Relaxed structures: amorphous Ta77Zr23 oxide

A learned potential made each cell by melting and quenching, and DFT then relaxed it at 0 K.

A cell of the glass, with its volume free (O72Ta24Zr6), relaxed in r2SCAN+rVV10:
102
Lattice="11.1993 0 0 0 11.1993 0 0 0 11.1993" pbc="T T T"
O 6.817 3.84 0.078
Ta 8.296 7.761 0.149
Zr 0.667 8.164 0.075
O 1.307 2.434 0.313
O 2.421 7.106 0.311
O 6.386 6.903 0.38
Ta 8.027 10.992 0.426
Ta 4.232 6.975 0.605
O 10.058 2.738 0.814
O 4.512 8.874 0.757
Ta 6.01 2.255 1.085
Ta 3.657 10.536 1.124
O 5.124 0.53 1.342
O 7.799 1.492 1.524
O 8.874 6.86 1.697
O 0.225 9.135 1.759
O 8.441 9.881 1.94
O 2.05 0.182 2.006
Ta 1.322 1.996 2.089
O 4.183 6.149 2.249
O 10.93 0.869 2.502
Zr 9.363 2.374 2.744
O 5.535 2.849 2.735
O 8.488 4.188 2.682
O 3.896 10.167 3.017
O 2.815 2.643 3.133
O 0.335 3.3 3.206
Ta 0.476 10.293 3.216
Ta 8.508 5.978 3.356
O 6.54 6.073 3.359
O 8.459 0.687 3.722
O 6.353 9.456 3.829
Ta 8.248 9.685 3.843
O 1.697 9.006 3.936
O 8.491 7.875 4.046
Ta 4.878 6.161 4.118
O 10.201 9.893 4.229
O 10.16 5.658 4.258
Zr 1.896 4.128 4.399
O 2.151 6.153 4.378
O 4.194 7.921 4.412
O 5.893 0.617 4.52
O 4.098 4.473 4.549
Zr 4.595 2.38 4.564
Ta 4.741 10.143 4.65
O 1.123 0.34 4.752
O 9.085 2.728 4.891
O 3.722 0.619 5.347
Ta 7.571 1.415 5.272
Ta 2.245 7.812 5.273
O 6.34 2.864 5.447
O 7.936 5.328 5.369
O 7.905 10.494 5.71
Zr 9.768 4.417 5.757
O 2.687 2.801 5.909
O 0.591 4.297 5.932
O 5.691 6.401 5.956
O 3.317 9.448 6.044
O 0.577 8.034 6.187
Ta 1.957 0.759 6.333
O 5.698 9.606 6.442
O 8.293 7.715 6.759
O 3.198 7.09 6.926
Ta 7.267 6.136 6.96
O 8.116 1.535 7.072
O 0.669 1.866 7.185
Ta 7.528 9.411 7.271
Ta 4.423 8.41 7.445
O 1.24 10.437 7.449
O 9.176 5.094 7.612
Zr 1.441 3.643 7.723
Ta 11.05 8.919 7.688
O 9.461 9.851 7.664
O 3.113 0.761 8.141
O 6.228 7.909 8.134
O 0.938 5.554 8.201
O 6.574 5.087 8.43
O 10.303 7.373 8.417
O 5.714 2.239 8.518
O 7.211 10.755 8.562
Ta 7.424 1.436 8.829
O 3.636 9.291 8.827
O 3.051 3.418 8.887
Ta 10.54 5.618 9.129
O 11.11 3.567 9.292
O 0.886 8.977 9.337
Ta 4.069 2.003 9.438
Ta 2.109 10.613 9.379
O 8.911 2.327 9.501
O 0.741 0.666 9.771
O 8.332 6.276 10.087
Ta 6.506 5.381 10.309
Ta 10.676 2.034 10.429
O 4.62 5.711 10.371
O 3.518 0.396 10.512
O 6.732 0.937 10.625
O 9.594 0.272 10.841
O 11.104 6.234 10.772
O 9.856 8.569 10.853
O 7.315 9.378 10.878
O 4.519 2.71 11.118
O 2.154 9.769 11.185
